Mg2CdSbCl3 (P4/mmm)

This crystal was built from Mg2CdAsBr3 (P4/mmm; itself a randomly generated crystal) by replacing Br by Cl, then replacing As by Sb.

VASP relaxed the cell in PBE, with PBE PAW potentials (Mg, Cl, Cd, Sb), a 450 eV cutoff, Gaussian smearing of 0.1 eV. A copy was also relaxed with the machine-learned potential PET-OMAD-S.

Computing times, on virtual CPUs of a shared server
Method | k-points | One run
PBE (VASP) | 7×7×7 | 2 min on 1 CPU
PET-OMAD-S | n/a | under 1 s on 1 CPU
One run is the wall time to compute the 7-atom cell from scratch, at fixed geometry with those k-points, plus any analysis of its bands, orbitals and charges, which differs between methods.

A machine-learned potential finds that this structure, once disturbed, distorts and gains at least 93 meV per atom. The density of states is a broadened average over interpolated bands, and can be 20% or more from the value at the Fermi level itself. The orbitals' densities at the program's own Fermi level add up to more than the PBE density of states. Two such values in three are over 10% too low, and some by half.

Property | Method and value
Formation energy (eV/atom) | PBE gives −1.011, PET-OMAD-S gives −1.032
Volume per atom (Å³) | PBE gives 25.38, PET-OMAD-S gives 24.16
Bulk modulus (GPa) | PBE gives 43, PET-OMAD-S gives 49
Density of states at E_F (states/eV per atom) | PBE gives 0.02
Shear modulus (GPa) | PBE gives 23, PET-OMAD-S gives 26

It has no band gap in PBE.

At 0 K, PET-OMAD-S finds it unstable, with imaginary vibration at the zone centre (down to 120i cm⁻¹).

The crystal is tetragonal (P4/mmm). Its primitive cell in extended XYZ format, in Å:
7
Lattice="5.6874 0 0 0 5.6874 0 0 0 5.4921" pbc="T T T"
Mg 2.844 0 0
Mg 0 2.844 0
Sb 2.844 2.844 0
Cl 0 0 0
Cl 2.844 0 2.746
Cl 0 2.844 2.746
Cd 2.844 2.844 2.746